Relaxed point defects in BiRb3Se3 (R3m)

Each is one defect in a periodic cell, named by the atoms that it adds and removes. Nearby atoms may have rearranged, and its site needn't be the most stable one. Unless it was free, the lattice is the bulk crystal's, which may come from another functional.

One Se vacancy (Bi8Rb24Se23, charge +2), relaxed in r2SCAN+rVV10:
55
Lattice="11.2082 -6.471 -4.678 -11.2082 -6.471 -4.678 0 12.9421 -4.678" pbc="T T T"
Rb -2.337 -1.457 -11.654
Rb 2.387 -1.498 -11.628
Rb -0.098 2.826 -11.638
Rb 2.333 -7.82 -9.571
Rb -7.99 1.822 -9.358
Rb 8.016 1.842 -9.387
Rb -2.357 -7.828 -9.349
Rb -0.003 -3.758 -9.349
Rb -3.189 1.637 -9.273
Rb -5.681 6.157 -9.32
Bi -0.03 6.488 -9.337
Rb 3.124 1.429 -9.231
Rb 5.925 6.282 -9.23
Se -2.113 -1.366 -8.151
Se 0.008 2.247 -8.24
Se 2.06 -1.431 -8.114
Rb -3.112 -4.674 -7.155
Bi -5.495 -9.627 -7.059
Rb -8.06 -4.526 -7.069
Rb -5.713 -0.469 -7.07
Bi -0.018 -0.144 -7.057
Rb 2.585 4.977 -7.117
Rb 3.109 -4.567 -6.962
Rb 8.092 -4.558 -6.951
Rb 5.693 -0.489 -6.974
Rb -2.389 4.673 -6.942
Rb 0.363 9.437 -6.939
Bi 4.473 -9.059 -6.683
Se 2.049 -7.655 -6.096
Se 7.767 1.983 -5.958
Se -5.56 5.6 -5.967
Se -7.738 1.983 -5.899
Se 3.568 1.979 -5.914
Se 5.673 5.622 -5.913
Se -3.578 1.81 -5.779
Se -2.146 -7.577 -5.706
Se -0.112 -4.059 -5.704
Bi -5.645 3.184 -4.803
Bi 5.675 3.19 -4.842
Rb 0.028 2.769 -4.679
Rb -2.566 -1.399 -4.642
Rb 2.59 -1.294 -4.594
Se 2.063 5.278 -3.698
Se 3.656 -4.37 -3.565
Se -2.124 5.262 -3.62
Se -0.015 8.911 -3.617
Se -7.826 -4.37 -3.521
Se -5.732 -0.757 -3.525
Se 5.728 -0.727 -3.468
Se 7.87 -4.307 -3.437
Bi -0.022 6.48 -2.557
Se -2.029 -1.224 -1.29
Se 0.014 2.472 -1.218
Se 2.245 -1.043 -1.099
Bi 0.02 0.058 -0.124

One Se vacancy (Bi8Rb24Se23, charge +1, atomic moments summing to 0.6 μB), loosely relaxed in r2SCAN+rVV10:
55
Lattice="11.2082 -6.471 -4.678 -11.2082 -6.471 -4.678 0 12.9421 -4.678" pbc="T T T"
Rb -2.375 -1.431 -11.693
Rb 2.418 -1.444 -11.647
Rb -0.047 2.933 -11.626
Rb 2.374 -7.842 -9.424
Rb -8.004 1.817 -9.352
Rb 8.026 1.836 -9.396
Rb -2.402 -7.848 -9.336
Rb -0.009 -3.707 -9.335
Rb 3.087 1.573 -9.261
Rb -3.194 1.701 -9.3
Rb -5.654 6.112 -9.323
Rb 5.783 6.243 -9.26
Se 2.072 -1.366 -8.153
Se -2.131 -1.316 -8.209
Se -0.023 2.28 -8.214
Bi -5.511 -9.617 -7.082
Rb -3.125 -4.667 -7.136
Rb -8.072 -4.539 -7.064
Rb -5.709 -0.452 -7.064
Bi -0.034 -0.132 -7.084
Rb 8.061 -4.609 -6.969
Rb 5.655 -0.468 -7.014
Rb 2.515 5.018 -7.04
Rb 3.038 -4.665 -6.948
Rb -2.372 4.748 -6.938
Rb 0.303 9.381 -6.937
Bi 4.756 -9.22 -6.794
Se 7.75 1.995 -5.961
Se 2.441 -7.882 -5.862
Se -7.765 2.002 -5.902
Se 3.554 1.992 -5.913
Se -5.562 5.589 -5.932
Se 5.655 5.628 -5.91
Se -3.577 1.85 -5.814
Se -2.249 -7.591 -5.697
Se -0.154 -3.97 -5.693
Bi -0.014 -6.469 -4.771
Bi -5.657 3.162 -4.786
Bi 5.659 3.199 -4.835
Rb 0.027 2.783 -4.673
Rb -2.517 -1.4 -4.646
Rb 2.534 -1.321 -4.622
Se -7.778 -4.445 -3.61
Se -5.643 -0.753 -3.609
Se -2.102 5.261 -3.581
Se 2.091 5.262 -3.614
Se -0.003 8.891 -3.578
Se 3.614 -4.357 -3.538
Se 7.82 -4.349 -3.475
Se 5.677 -0.736 -3.527
Bi -0.001 6.467 -2.495
Se -2.022 -1.216 -1.256
Se -0.015 2.484 -1.222
Se 2.21 -1.065 -1.137
Bi 0.033 0.077 -0.108

One Bi vacancy (Bi7Rb24Se24, charge -3), loosely relaxed in r2SCAN+rVV10:
55
Lattice="11.2082 -6.471 -4.678 -11.2082 -6.471 -4.678 0 12.9421 -4.678" pbc="T T T"
Rb -2.431 -1.41 -11.827
Rb 2.42 -1.4 -11.836
Rb 0.004 2.803 -11.828
Se 0.014 -9.776 -10.466
Se -8.48 4.893 -10.48
Se 8.471 4.872 -10.465
Rb -0.001 -3.72 -9.434
Rb -3.218 1.857 -9.433
Rb 3.22 1.858 -9.435
Rb -2.578 -7.895 -9.268
Rb 2.587 -7.882 -9.265
Rb -8.128 1.717 -9.271
Rb 8.119 1.697 -9.267
Rb -5.553 6.174 -9.269
Rb 5.547 6.174 -9.267
Se -2.086 -1.206 -8.315
Se 2.085 -1.206 -8.317
Se 0 2.405 -8.316
Bi 0 -0.003 -7.188
Rb -3.17 -4.61 -7.054
Rb 3.176 -4.607 -7.054
Rb 5.575 -0.452 -7.053
Rb -5.581 -0.448 -7.052
Rb 2.403 5.046 -7.053
Rb -2.406 5.052 -7.052
Rb -8.303 -4.795 -6.658
Rb -0.001 9.584 -6.655
Rb 8.328 -4.811 -6.643
Se 0.002 -3.9 -5.995
Se -3.378 1.947 -5.997
Se 3.374 1.943 -5.996
Se -2.026 -7.581 -5.856
Se 2.03 -7.579 -5.852
Se -7.583 2.036 -5.862
Se 7.575 2.028 -5.853
Se -5.556 5.544 -5.859
Se 5.549 5.54 -5.855
Bi -5.406 3.117 -4.751
Bi -0.001 -6.239 -4.745
Bi 5.399 3.115 -4.746
Rb -2.374 -1.378 -4.62
Rb 2.378 -1.377 -4.619
Rb 0.003 2.743 -4.62
Se -3.349 -4.451 -3.648
Se 3.346 -4.452 -3.645
Se -5.514 -0.665 -3.636
Se 5.525 -0.679 -3.643
Se -2.189 5.101 -3.636
Se 2.182 5.121 -3.646
Se -7.517 -4.336 -3.365
Se 7.51 -4.337 -3.362
Se -0.005 8.67 -3.363
Bi -5.144 -2.971 -2.326
Bi 5.139 -2.972 -2.321
Bi -0.003 5.929 -2.33

One Bi vacancy (Bi7Rb24Se24, charge -2, atomic moments summing to 0.6 μB), loosely relaxed in r2SCAN+rVV10:
55
Lattice="11.2082 -6.471 -4.678 -11.2082 -6.471 -4.678 0 12.9421 -4.678" pbc="T T T"
Rb -2.464 -1.452 -11.783
Rb 2.474 -1.43 -11.763
Rb 0.025 2.856 -11.782
Se -0.016 -9.779 -10.435
Se -8.412 4.852 -10.417
Se 8.457 4.897 -10.436
Rb 0.006 -3.721 -9.42
Rb -3.206 1.851 -9.41
Rb 3.223 1.853 -9.42
Rb 2.585 -7.859 -9.275
Rb -2.592 -7.842 -9.282
Rb -8.101 1.651 -9.27
Rb 8.097 1.686 -9.275
Rb -5.484 6.185 -9.271
Rb 5.494 6.16 -9.28
Se -2.089 -1.214 -8.319
Se 2.094 -1.211 -8.303
Se 0.006 2.411 -8.317
Bi -0.003 -0.002 -7.203
Rb 3.167 -4.584 -7.069
Rb -5.551 -0.459 -7.053
Rb 5.552 -0.456 -7.068
Rb -2.381 5.033 -7.053
Rb -3.16 -4.572 -7.044
Rb 2.376 5.02 -7.043
Rb -8.294 -4.787 -6.685
Rb 8.279 -4.784 -6.718
Rb -0.005 9.569 -6.685
Se 0.004 -3.891 -5.967
Se -3.36 1.937 -5.976
Se 3.365 1.937 -5.968
Se -2.039 -7.565 -5.866
Se 2.042 -7.561 -5.854
Se -7.566 2.015 -5.87
Se 7.567 2.009 -5.855
Se -5.529 5.541 -5.869
Se 5.529 5.543 -5.864
Bi -5.401 3.115 -4.758
Bi -0.002 -6.246 -4.748
Bi 5.403 3.118 -4.75
Rb -2.376 -1.354 -4.636
Rb 2.359 -1.365 -4.648
Rb -0.02 2.73 -4.636
Se 3.321 -4.435 -3.654
Se 5.498 -0.665 -3.651
Se -3.315 -4.417 -3.615
Se -5.516 -0.66 -3.637
Se -2.193 5.101 -3.637
Se 2.163 5.074 -3.612
Se -7.486 -4.333 -3.379
Se 7.481 -4.321 -3.373
Se 0.009 8.642 -3.38
Bi 5.152 -2.98 -2.391
Bi -5.169 -2.97 -2.349
Bi -0.019 5.955 -2.348

One interstitial Se atom (Bi8Rb24Se25, charge -2), relaxed in r2SCAN+rVV10:
57
Lattice="11.2082 -6.471 -4.678 -11.2082 -6.471 -4.678 0 12.9421 -4.678" pbc="T T T"
Rb -2.365 -1.365 -11.646
Rb 2.373 -1.366 -11.646
Rb 0.004 2.736 -11.648
Se 0.005 -10.085 -10.322
Se 8.74 5.046 -10.323
Se -8.738 5.051 -10.322
Rb -2.421 -7.913 -9.32
Rb 2.426 -7.914 -9.311
Rb 0.001 -3.619 -9.335
Rb -3.128 1.809 -9.334
Rb 3.136 1.81 -9.336
Rb -8.059 1.861 -9.314
Rb 8.071 1.863 -9.31
Rb -5.638 6.053 -9.312
Rb 5.646 6.059 -9.319
Se -2.102 -1.213 -8.164
Se 2.106 -1.214 -8.161
Se 0.003 2.426 -8.165
Rb -8.225 -4.743 -7.079
Rb 8.236 -4.749 -7.087
Rb 0.001 9.497 -7.08
Rb -3.161 -4.717 -6.975
Rb 3.165 -4.715 -6.978
Rb -5.667 -0.377 -6.981
Rb 5.671 -0.381 -6.977
Bi 0.001 -0.001 -6.997
Rb -2.506 5.1 -6.982
Rb 2.509 5.1 -6.978
Se 0.003 -4.162 -5.933
Se -3.602 2.082 -5.936
Se 3.608 2.081 -5.937
Se -2.09 -7.742 -5.839
Se 2.098 -7.739 -5.831
Se -7.753 2.059 -5.834
Se 7.755 2.059 -5.831
Se -5.656 5.686 -5.831
Se 5.662 5.684 -5.837
Bi 0 -6.518 -4.732
Rb -2.631 -1.521 -4.668
Rb 2.639 -1.517 -4.658
Rb 0.007 3.042 -4.671
Bi -5.644 3.259 -4.736
Bi 5.647 3.261 -4.732
Se -3.524 -4.526 -3.537
Se 3.532 -4.526 -3.541
Se -7.665 -4.43 -3.518
Se 7.681 -4.43 -3.516
Se -5.68 -0.79 -3.544
Se 5.691 -0.791 -3.538
Se -0.001 0.002 -3.536
Se -2.155 5.317 -3.549
Se 2.163 5.319 -3.54
Se 0.008 8.857 -3.515
Bi -5.564 -3.211 -2.418
Bi 5.574 -3.216 -2.423
Bi 0.001 6.424 -2.423
Bi 0.001 0.001 -0.846

One interstitial Se atom (Bi8Rb24Se25, charge -1, atomic moments summing to 0.6 μB), loosely relaxed in r2SCAN+rVV10:
57
Lattice="11.2082 -6.471 -4.678 -11.2082 -6.471 -4.678 0 12.9421 -4.678" pbc="T T T"
Rb -2.368 -1.367 -11.611
Rb 2.37 -1.364 -11.606
Rb 0.004 2.738 -11.609
Se 0.002 -10.192 -10.318
Se -8.829 5.103 -10.315
Se 8.828 5.099 -10.321
Bi 5.536 -3.195 -9.411
Rb -2.434 -7.895 -9.297
Rb 2.439 -7.894 -9.289
Rb 0.003 -3.62 -9.312
Rb -8.051 1.843 -9.294
Rb -3.128 1.809 -9.313
Rb 3.138 1.81 -9.312
Rb 8.06 1.841 -9.289
Rb -5.618 6.055 -9.292
Rb 5.624 6.06 -9.296
Se -2.106 -1.218 -8.171
Se 2.117 -1.22 -8.164
Se 0.004 2.431 -8.17
Rb -8.176 -4.717 -7.129
Rb 8.186 -4.721 -7.138
Rb 0.001 9.443 -7.128
Rb -3.16 -4.727 -6.956
Rb 3.165 -4.722 -6.959
Rb -5.673 -0.374 -6.959
Rb 5.677 -0.376 -6.958
Bi 0.004 -0.004 -7.028
Rb -2.512 5.104 -6.962
Rb 2.519 5.105 -6.957
Se 0.003 -4.181 -5.92
Se -3.623 2.095 -5.925
Se 3.625 2.092 -5.923
Se -2.103 -7.757 -5.83
Se 2.112 -7.756 -5.823
Se -7.771 2.057 -5.828
Se 7.777 2.054 -5.824
Se -5.664 5.705 -5.825
Se 5.67 5.704 -5.828
Bi 0.002 -6.549 -4.735
Rb -2.663 -1.543 -4.737
Rb 2.67 -1.536 -4.725
Rb 0.01 3.081 -4.74
Bi 5.675 3.276 -4.736
Se 0 0.003 -3.711
Se -7.671 -4.431 -3.557
Se 7.682 -4.431 -3.553
Se 0.006 8.862 -3.556
Se -3.519 -4.505 -3.486
Se 3.528 -4.502 -3.492
Se -5.655 -0.796 -3.491
Se 5.667 -0.8 -3.488
Se -2.134 5.3 -3.495
Se 2.145 5.305 -3.487
Bi -5.605 -3.236 -2.4
Bi 5.612 -3.239 -2.396
Bi 0.002 6.474 -2.399
Bi 0 0.002 -1.049

One interstitial Rb atom (Bi8Rb25Se24, charge +1), relaxed in r2SCAN+rVV10:
57
Lattice="11.2082 -6.471 -4.678 -11.2082 -6.471 -4.678 0 12.9421 -4.678" pbc="T T T"
Bi -0.018 -6.427 -11.657
Rb -2.666 -1.221 -11.662
Rb 2.611 -1.2 -11.609
Rb -0.045 2.673 -11.619
Se -2.255 4.848 -10.302
Se 2.181 4.824 -10.284
Rb -0.05 -3.221 -9.751
Rb 8.067 1.814 -9.262
Rb 5.33 6.021 -9.252
Rb -2.372 -8.023 -9.151
Rb -3.272 1.733 -9.215
Rb 3.224 1.719 -9.186
Rb -8.098 1.838 -9.239
Rb -5.395 6.019 -9.239
Rb 2.323 -8.019 -9.126
Se -0.016 2.411 -8.205
Se -2.122 -1.271 -7.928
Se 1.999 -1.281 -7.892
Se -0.028 -5.836 -7.78
Rb -3.29 -4.912 -7.186
Rb 3.2 -4.85 -7.163
Bi -0.064 0.159 -6.933
Rb -8.027 -4.563 -6.834
Rb 8.008 -4.567 -6.843
Rb -5.715 -0.322 -6.843
Rb 5.661 -0.332 -6.839
Rb -2.317 5.128 -6.847
Rb 2.287 5.137 -6.829
Rb -0.004 9.29 -6.838
Se -7.609 2.272 -5.869
Se 7.565 2.257 -5.886
Rb -0.12 -3.188 -5.801
Se -3.472 2.141 -5.803
Se 3.44 2.133 -5.78
Se 5.453 5.847 -5.776
Se -5.487 5.852 -5.764
Bi -0.029 -6.723 -5.257
Bi -5.526 3.414 -4.698
Bi 5.5 3.418 -4.693
Bi -0.017 12.853 -4.691
Rb 2.602 -0.983 -4.479
Rb -2.7 -0.949 -4.494
Rb 0.001 2.918 -4.468
Se -3.216 -4.278 -3.774
Se 3.169 -4.308 -3.735
Se -0.021 8.861 -3.583
Se -7.461 -4.494 -3.491
Se 7.428 -4.508 -3.51
Se -5.723 -0.775 -3.406
Se 5.651 -0.808 -3.422
Se -2.128 5.272 -3.36
Se 2.109 5.285 -3.341
Bi 5.34 -3.27 -2.466
Bi -5.373 -3.244 -2.471
Se -2.129 -1.22 -1.152
Se 2.119 -1.213 -1.11
Se -0.012 2.347 -1.069

One interstitial Bi atom (Bi9Rb24Se24, charge +3), relaxed in r2SCAN+rVV10:
57
Lattice="11.2082 -6.471 -4.678 -11.2082 -6.471 -4.678 0 12.9421 -4.678" pbc="T T T"
Rb -2.516 -1.532 -11.813
Rb 2.322 -1.546 -11.556
Rb -0.012 2.753 -11.569
Rb 2.238 -7.719 -9.399
Rb 0.071 -3.742 -9.428
Rb -2.416 -7.888 -9.301
Rb -3.139 1.716 -9.322
Rb -8.108 1.895 -9.259
Rb -5.503 6.282 -9.26
Rb 7.725 1.413 -9.229
Rb 3.164 1.486 -9.123
Rb 5.378 6.268 -9.022
Se -1.894 -1.255 -8.575
Se 0.072 2.358 -8.183
Se 2.187 -1.418 -8.072
Bi 0.052 -0.109 -7.177
Rb -3.121 -4.786 -7.104
Rb -8.079 -4.454 -7.087
Rb -5.847 -0.435 -7.107
Rb 0.311 9.272 -7.072
Bi -5.505 -9.67 -7.027
Rb 8.077 -4.36 -6.995
Rb 3.215 -4.545 -6.854
Rb -2.404 4.777 -6.929
Rb 2.429 4.915 -6.923
Bi 4.575 -9.306 -6.78
Rb 5.586 -0.593 -6.847
Se 0.006 -4.208 -5.955
Se -5.66 5.531 -5.979
Se -3.632 1.823 -5.858
Se 7.746 1.917 -5.889
Se 2.412 -7.82 -5.845
Se -2.098 -7.711 -5.789
Se -7.805 1.887 -5.756
Se 3.554 1.939 -5.824
Se 5.61 5.576 -5.817
Se -8.91 -7.423 -5.65
Rb -2.705 -1.562 -5.455
Bi 0.023 -6.543 -4.838
Bi 5.68 3.138 -4.772
Bi -5.672 3.158 -4.795
Rb -0.028 2.651 -4.604
Rb 2.447 -1.221 -4.486
Se -0.236 8.945 -3.761
Se -7.865 -4.385 -3.692
Se 7.758 -4.478 -3.553
Se 1.958 5.322 -3.591
Se -2.167 5.099 -3.538
Se 3.497 -4.254 -3.404
Se 5.683 -0.778 -3.409
Se -5.32 -0.726 -3.325
Se -3.279 -4.131 -3.192
Se -1.112 -0.6 -2.762
Bi -0.165 6.537 -2.572
Bi -3.29 -1.908 -1.847
Se 0.074 2.659 -1.079
Bi 0.007 0.148 -0.348

One interstitial Bi atom (Bi9Rb24Se24, charge +2, atomic moments summing to 0.7 μB), loosely relaxed in r2SCAN+rVV10:
57
Lattice="11.2082 -6.471 -4.678 -11.2082 -6.471 -4.678 0 12.9421 -4.678" pbc="T T T"
Rb -2.536 -1.533 -11.867
Rb 2.334 -1.508 -11.55
Rb -0.035 2.81 -11.572
Rb 2.291 -7.774 -9.415
Rb 0.053 -3.727 -9.435
Rb -2.402 -7.889 -9.274
Rb 7.753 1.372 -9.259
Rb -3.117 1.791 -9.332
Rb -8.108 1.902 -9.267
Rb -5.478 6.29 -9.211
Rb 3.209 1.478 -9.125
Rb 5.4 6.302 -9.061
Se -1.896 -1.192 -8.629
Se 0.109 2.39 -8.187
Se 2.186 -1.397 -8.078
Bi 0.05 -0.078 -7.202
Rb -3.143 -4.803 -7.1
Rb -5.812 -0.424 -7.114
Rb 0.34 9.294 -7.061
Bi -5.514 -9.621 -7.042
Rb -8.022 -4.496 -6.98
Rb 8.106 -4.451 -6.997
Rb 2.4 4.937 -6.98
Rb 3.148 -4.509 -6.856
Rb -2.387 4.813 -6.908
Rb 5.573 -0.59 -6.85
Bi 4.453 -9.14 -6.658
Se -0.04 -4.111 -6.006
Se 2.148 -7.636 -5.89
Se -3.613 1.824 -5.875
Se 7.723 1.93 -5.907
Se -5.653 5.5 -5.925
Se -7.805 1.887 -5.772
Se 3.527 1.957 -5.798
Se 5.594 5.585 -5.841
Se -2.204 -7.708 -5.749
Se -8.849 -7.481 -5.627
Rb -2.588 -1.622 -5.464
Bi -0.127 -6.418 -4.764
Bi -5.662 3.116 -4.778
Bi 5.662 3.152 -4.778
Rb -0.003 2.624 -4.57
Rb 2.384 -1.226 -4.461
Se -0.231 8.915 -3.742
Se 1.982 5.307 -3.616
Se 7.745 -4.453 -3.544
Se -7.824 -4.443 -3.51
Se -2.155 5.07 -3.5
Se 3.512 -4.249 -3.412
Se -5.287 -0.832 -3.418
Se 5.657 -0.745 -3.446
Se -3.059 -4.316 -3.311
Se -1.063 -0.622 -2.75
Bi -0.133 6.507 -2.563
Bi -3.374 -2.131 -1.94
Se 0.103 2.632 -1.063
Bi 0.045 0.096 -0.369

Se in place of one Rb atom (Bi8Rb23Se25, charge +1), relaxed in r2SCAN+rVV10:
56
Lattice="11.2082 -6.471 -4.678 -11.2082 -6.471 -4.678 0 12.9421 -4.678" pbc="T T T"
Rb 2.62 -1.319 -11.749
Rb -0.266 3.03 -11.704
Rb -2.43 -1.643 -11.645
Se -3.454 -4.528 -9.818
Rb 0.457 -3.681 -9.469
Rb 3.066 1.901 -9.374
Rb 2.418 -7.901 -9.284
Rb -3.322 1.454 -9.262
Rb -8.127 1.805 -9.284
Rb 5.632 6.04 -9.251
Bi -5.799 -3.27 -9.176
Rb 8.002 1.785 -9.226
Se -0.121 2.252 -8.318
Se -1.947 -1.506 -8.244
Se 2.295 -1.166 -8.222
Se -2.197 -4.154 -7.621
Bi 0.131 -0.124 -7.132
Rb 7.999 -4.785 -6.976
Rb 3.223 -4.607 -6.953
Rb 5.611 -0.377 -7.004
Rb -2.44 5.015 -7.046
Rb 2.414 5.072 -7.022
Bi 5.505 9.634 -7.048
Bi -5.58 9.68 -7.029
Rb -8.216 -4.673 -6.914
Rb -0.047 9.335 -6.904
Rb -5.671 -0.468 -6.837
Se -2.219 -6.678 -6.586
Se 1.842 -7.503 -5.889
Se -0.011 -3.631 -5.866
Se -7.615 2.049 -5.889
Se -3.46 1.971 -5.885
Se 3.512 1.983 -5.88
Se -5.504 5.658 -5.921
Se 5.632 5.487 -5.797
Rb -5.433 -6.571 -4.935
Bi -0.208 -6.133 -4.94
Rb 8.621 -1.612 -4.866
Bi -5.523 3.257 -4.789
Bi 11.128 -6.475 -4.698
Rb -2.603 -1.566 -4.728
Rb -0.069 2.754 -4.664
Rb 2.447 -1.44 -4.554
Se 5.566 -0.999 -3.62
Se -2.141 5.228 -3.598
Se 2.066 5.195 -3.553
Se 3.423 -4.561 -3.494
Se -7.678 -4.425 -3.501
Se -0.058 8.804 -3.492
Se 7.673 -4.523 -3.367
Se -5.647 -0.822 -3.419
Se -3.418 -4.474 -3.321
Bi -0.042 6.366 -2.421
Se -0.104 2.408 -1.156
Se -2.153 -1.26 -1.119
Se 2.022 -1.2 -1.144

Se in place of one Rb atom (Bi8Rb23Se25, charge +3), loosely relaxed in r2SCAN+rVV10:
56
Lattice="11.2082 -6.471 -4.678 -11.2082 -6.471 -4.678 0 12.9421 -4.678" pbc="T T T"
Rb -2.343 -1.347 -11.752
Rb 0.024 2.654 -11.801
Rb 2.233 -1.445 -11.535
Rb -2.302 -7.705 -9.452
Rb 2.261 -7.883 -9.442
Bi -5.313 -3.202 -9.426
Bi 5.455 -3.221 -9.373
Rb -8.011 1.924 -9.363
Rb 8.092 1.913 -9.405
Rb -0.206 -3.625 -9.308
Rb 5.814 6.165 -9.343
Rb -3.314 1.754 -9.233
Rb 3.135 1.786 -9.174
Bi 0.084 5.744 -9.228
Rb -6.034 5.801 -9.101
Se -0.116 2.809 -8.311
Se -2.11 -1.111 -8.204
Se 1.91 -1.17 -8.048
Se -5.179 -6.985 -7.767
Bi -0.135 0.209 -7.153
Bi -5.479 -9.632 -7.099
Rb 2.859 -4.594 -7.051
Rb 0.151 9.312 -7.145
Rb -7.909 -4.483 -6.975
Rb 8.13 -4.523 -7.021
Rb -5.794 -0.383 -7.013
Rb 5.811 -0.381 -6.886
Rb 2.761 5.096 -6.873
Rb -2.68 4.98 -6.833
Se -2.831 -5.555 -6.203
Se 7.88 2.085 -5.983
Se -2.276 -7.87 -5.879
Se 2.164 -7.779 -5.929
Se -0.531 -4.715 -5.925
Se 5.796 5.729 -5.85
Se -3.686 1.987 -5.806
Se -7.838 2.054 -5.819
Se 3.723 2.093 -5.807
Se -5.766 5.729 -5.723
Rb -2.684 -1.425 -4.791
Rb 0.078 2.984 -4.655
Rb 2.829 -0.992 -4.622
Se -3.586 -4.76 -3.97
Se 3.712 -4.179 -3.803
Se 0.031 9.045 -3.688
Se -2.058 5.372 -3.572
Se 2.132 5.391 -3.572
Se -7.944 -4.499 -3.508
Se 7.868 -4.25 -3.513
Se -5.825 -0.951 -3.528
Bi -5.757 -3.398 -2.706
Bi 0.036 6.661 -2.539
Se -2.099 -1.228 -1.431
Se 2.156 -1.181 -1.31
Se 0.063 2.398 -1.264
Bi 0.002 -0.059 -0.251

Se in place of one Rb atom (Bi8Rb23Se25, charge -1), relaxed in r2SCAN+rVV10:
56
Lattice="11.2082 -6.471 -4.678 -11.2082 -6.471 -4.678 0 12.9421 -4.678" pbc="T T T"
Rb -2.62 -1.376 -11.792
Rb 2.671 -1.348 -11.793
Bi -0.014 -6.444 -11.686
Rb -0.001 2.599 -11.546
Se -2.031 5.012 -10.406
Rb 0.04 -3.389 -9.506
Rb 2.472 -8.021 -9.299
Bi -5.618 -3.211 -9.323
Rb -8.107 1.8 -9.303
Rb 3.174 1.887 -9.268
Rb -3.299 2.054 -9.257
Rb 5.506 6.073 -9.315
Bi 0.015 6.189 -9.35
Rb 8.029 1.768 -9.176
Rb -2.518 -7.636 -9.094
Se -1.937 -0.827 -8.555
Se 2.163 -1.124 -8.18
Se 0.062 2.646 -8.069
Se -3.302 8.502 -7.874
Se -2.148 -4.535 -7.383
Bi 0.028 0.156 -7.152
Rb 3.051 -4.689 -7.058
Rb -8.143 -4.73 -6.983
Rb -5.623 -0.356 -6.967
Rb 5.549 -0.338 -7.029
Rb -0.058 9.226 -6.979
Bi -5.522 9.671 -7.017
Rb 8.075 -4.66 -6.941
Rb 2.464 5.054 -6.873
Rb -2.442 5.076 -6.835
Se -0.28 -4.301 -5.962
Se 2.127 -7.79 -5.895
Se -7.684 2.057 -5.861
Se -5.537 5.652 -5.852
Se -3.494 2.013 -5.792
Se 3.474 2.05 -5.769
Se 7.604 2.096 -5.846
Se 5.567 5.713 -5.772
Rb -4.898 -6.076 -5.48
Rb -2.626 -1.752 -5.1
Rb 2.24 -1.465 -4.669
Bi -5.591 3.259 -4.712
Rb -0.046 2.826 -4.512
Se 5.367 -0.991 -3.774
Se -7.491 -4.552 -3.578
Se 3.264 -4.562 -3.574
Se -0.03 8.861 -3.562
Se 7.564 -4.413 -3.519
Se -5.56 -0.878 -3.519
Se -2.123 5.245 -3.356
Se 2.065 5.251 -3.438
Bi 5.382 -3.276 -2.498
Se -2.101 -1.235 -1.324
Se 2.048 -1.272 -1.232
Se -0.004 2.38 -1.045
Bi -0.048 -0.113 -0.087

Se in place of one Rb atom (Bi8Rb23Se25, charge -3), loosely relaxed in r2SCAN+rVV10:
56
Lattice="11.2082 -6.471 -4.678 -11.2082 -6.471 -4.678 0 12.9421 -4.678" pbc="T T T"
Rb 0.073 2.825 -11.755
Bi -0.002 -6.46 -11.672
Rb 2.635 -1.418 -11.712
Rb -2.543 -1.371 -11.636
Rb -3.111 2.067 -9.361
Rb -8.045 1.819 -9.292
Rb -2.575 -7.595 -9.165
Rb -0.259 -3.642 -9.197
Rb 3.195 1.817 -9.248
Rb 5.658 6.052 -9.241
Rb 8.14 1.779 -9.11
Se -1.918 -0.871 -8.377
Se 2.105 -1.238 -8.31
Se 0.085 2.628 -8.257
Se -3.311 8.392 -7.814
Bi 5.517 9.502 -7.157
Rb -8.178 -4.988 -7.102
Rb 3.201 -4.73 -7.088
Rb -5.371 -0.124 -7.088
Bi 0.161 0.197 -7.149
Rb 8.158 -4.785 -7.023
Rb 5.543 -0.322 -6.962
Rb -0.028 9.19 -6.957
Bi -5.49 9.65 -6.96
Rb 2.593 4.99 -6.949
Rb -2.353 5.144 -6.938
Se -5.402 -3.349 -6.841
Se 2.208 -7.75 -6.027
Se 0.078 -4.14 -5.86
Se -5.491 5.679 -5.876
Se -1.988 -7.71 -5.832
Se 3.202 1.82 -5.775
Se 7.808 1.99 -5.821
Se -7.568 2.075 -5.831
Se -3.347 2.15 -5.811
Se 5.644 6.046 -5.765
Rb -2.689 -2.087 -5.254
Rb -5.15 -6.33 -5.232
Rb -8.234 -1.717 -4.982
Bi 5.57 3.267 -4.87
Bi 0.161 -6.562 -4.797
Rb 2.272 -1.577 -4.704
Bi -5.477 3.308 -4.708
Bi 0.014 12.797 -4.71
Rb 0.01 2.833 -4.605
Se 5.397 -1.103 -3.697
Se 3.384 -4.61 -3.593
Se 7.739 -4.396 -3.625
Se 2.008 5.317 -3.572
Se -7.554 -4.591 -3.378
Se -5.396 -0.858 -3.38
Se -2.081 5.213 -3.411
Se 0.058 8.908 -3.431
Se -2.059 -1.308 -1.189
Se 2.077 -1.408 -1.148
Se 0.036 2.284 -1.144
